Relaxed structures: RuPd5

A uniaxial stress strained RuPd5 along [100]. Positive strain is tensile. Indices refer to the conventional cell of the ordered crystal (C2/m). On the cubic axes of the simpler crystal in which Pd and Ru aren't told apart, [100] is of the type <211>. The atoms and the rest of the lattice relaxed, so that the only stress is the imposed one.

RuPd5 (C2/m), relaxed in SOGGA (VASP):
{"group": "C2/m", "cell": {"a": 4.7, "b": 8.143, "c": 4.692, "beta": 109.41}, "sites": [["Pd", "2a", 0, 0, 0], ["Pd", "4g", 0, 0.3368, 0], ["Pd", "4h", 0, 0.167, 0.5], ["Ru", "2d", 0, 0.5, 0.5]]}

RuPd5 (C2/m), -1.6% uniaxial strain along [100], relaxed in r2SCAN (VASP):
{"group": "C2/m", "cell": {"a": 4.684, "b": 8.318, "c": 4.741, "beta": 108.48}, "sites": [["Pd", "2a", 0, 0, 0], ["Pd", "4g", 0, 0.3371, 0], ["Pd", "4h", 0, 0.1666, 0.5], ["Ru", "2d", 0, 0.5, 0.5]]}

RuPd5 (C2/m), -1.6% uniaxial strain along [100], relaxed in PBEsol (VASP):
{"group": "C2/m", "cell": {"a": 4.642, "b": 8.239, "c": 4.7, "beta": 108.53}, "sites": [["Pd", "2a", 0, 0, 0], ["Pd", "4g", 0, 0.3368, 0], ["Pd", "4h", 0, 0.1667, 0.5], ["Ru", "2d", 0, 0.5, 0.5]]}

RuPd5 (C2/m), -1.6% uniaxial strain along [100], relaxed in SOGGA (VASP):
{"group": "C2/m", "cell": {"a": 4.624, "b": 8.206, "c": 4.682, "beta": 108.54}, "sites": [["Pd", "2a", 0, 0, 0], ["Pd", "4g", 0, 0.3367, 0], ["Pd", "4h", 0, 0.1667, 0.5], ["Ru", "2d", 0, 0.5, 0.5]]}

RuPd5 (C2/m), -0.8% uniaxial strain along [100], relaxed in r2SCAN (VASP):
{"group": "C2/m", "cell": {"a": 4.722, "b": 8.282, "c": 4.748, "beta": 108.94}, "sites": [["Pd", "2a", 0, 0, 0], ["Pd", "4g", 0, 0.3372, 0], ["Pd", "4h", 0, 0.1668, 0.5], ["Ru", "2d", 0, 0.5, 0.5]]}

RuPd5 (C2/m), -0.8% uniaxial strain along [100], relaxed in PBEsol (VASP):
{"group": "C2/m", "cell": {"a": 4.68, "b": 8.206, "c": 4.706, "beta": 108.98}, "sites": [["Pd", "2a", 0, 0, 0], ["Pd", "4g", 0, 0.3369, 0], ["Pd", "4h", 0, 0.1668, 0.5], ["Ru", "2d", 0, 0.5, 0.5]]}

RuPd5 (C2/m), -0.8% uniaxial strain along [100], relaxed in SOGGA (VASP):
{"group": "C2/m", "cell": {"a": 4.662, "b": 8.173, "c": 4.688, "beta": 108.98}, "sites": [["Pd", "2a", 0, 0, 0], ["Pd", "4g", 0, 0.3367, 0], ["Pd", "4h", 0, 0.1668, 0.5], ["Ru", "2d", 0, 0.5, 0.5]]}

RuPd5 (C2/m), +0.8% uniaxial strain along [100], relaxed in r2SCAN (VASP):
{"group": "C2/m", "cell": {"a": 4.798, "b": 8.22, "c": 4.757, "beta": 109.82}, "sites": [["Pd", "2a", 0, 0, 0], ["Pd", "4g", 0, 0.3372, 0], ["Pd", "4h", 0, 0.1673, 0.5], ["Ru", "2d", 0, 0.5, 0.5]]}

RuPd5 (C2/m), +0.8% uniaxial strain along [100], relaxed in PBEsol (VASP):
{"group": "C2/m", "cell": {"a": 4.756, "b": 8.148, "c": 4.714, "beta": 109.83}, "sites": [["Pd", "2a", 0, 0, 0], ["Pd", "4g", 0, 0.3369, 0], ["Pd", "4h", 0, 0.1672, 0.5], ["Ru", "2d", 0, 0.5, 0.5]]}

RuPd5 (C2/m), +0.8% uniaxial strain along [100], relaxed in SOGGA (VASP):
{"group": "C2/m", "cell": {"a": 4.737, "b": 8.115, "c": 4.696, "beta": 109.82}, "sites": [["Pd", "2a", 0, 0, 0], ["Pd", "4g", 0, 0.3368, 0], ["Pd", "4h", 0, 0.1672, 0.5], ["Ru", "2d", 0, 0.5, 0.5]]}

RuPd5 (C2/m), +1.6% uniaxial strain along [100], relaxed in r2SCAN (VASP):
{"group": "C2/m", "cell": {"a": 4.837, "b": 8.194, "c": 4.761, "beta": 110.24}, "sites": [["Pd", "2a", 0, 0, 0], ["Pd", "4g", 0, 0.3372, 0], ["Pd", "4h", 0, 0.1676, 0.5], ["Ru", "2d", 0, 0.5, 0.5]]}

RuPd5 (C2/m), +1.6% uniaxial strain along [100], relaxed in PBEsol (VASP):
{"group": "C2/m", "cell": {"a": 4.794, "b": 8.122, "c": 4.717, "beta": 110.24}, "sites": [["Pd", "2a", 0, 0, 0], ["Pd", "4g", 0, 0.3369, 0], ["Pd", "4h", 0, 0.1674, 0.5], ["Ru", "2d", 0, 0.5, 0.5]]}

RuPd5 (C2/m), +1.6% uniaxial strain along [100], relaxed in SOGGA (VASP):
{"group": "C2/m", "cell": {"a": 4.775, "b": 8.09, "c": 4.699, "beta": 110.22}, "sites": [["Pd", "2a", 0, 0, 0], ["Pd", "4g", 0, 0.3368, 0], ["Pd", "4h", 0, 0.1673, 0.5], ["Ru", "2d", 0, 0.5, 0.5]]}

RuPd5 (C2/m), +1.6% uniaxial strain along [100], other dimensions held, relaxed in r2SCAN (VASP):
{"group": "C2/m", "cell": {"a": 4.836, "b": 8.25, "c": 4.761, "beta": 109.67}, "sites": [["Pd", "2a", 0, 0, 0], ["Pd", "4g", 0, 0.3375, 0], ["Pd", "4h", 0, 0.1675, 0.5], ["Ru", "2d", 0, 0.5, 0.5]]}

RuPd5 (C2/m), +1.6% uniaxial strain along [100], other dimensions held, relaxed in PBEsol (VASP):
{"group": "C2/m", "cell": {"a": 4.794, "b": 8.176, "c": 4.719, "beta": 109.7}, "sites": [["Pd", "2a", 0, 0, 0], ["Pd", "4g", 0, 0.3371, 0], ["Pd", "4h", 0, 0.1673, 0.5], ["Ru", "2d", 0, 0.5, 0.5]]}

RuPd5 (C2/m), +1.6% uniaxial strain along [100], other dimensions held, relaxed in SOGGA (VASP):
{"group": "C2/m", "cell": {"a": 4.775, "b": 8.143, "c": 4.7, "beta": 109.68}, "sites": [["Pd", "2a", 0, 0, 0], ["Pd", "4g", 0, 0.337, 0], ["Pd", "4h", 0, 0.1673, 0.5], ["Ru", "2d", 0, 0.5, 0.5]]}
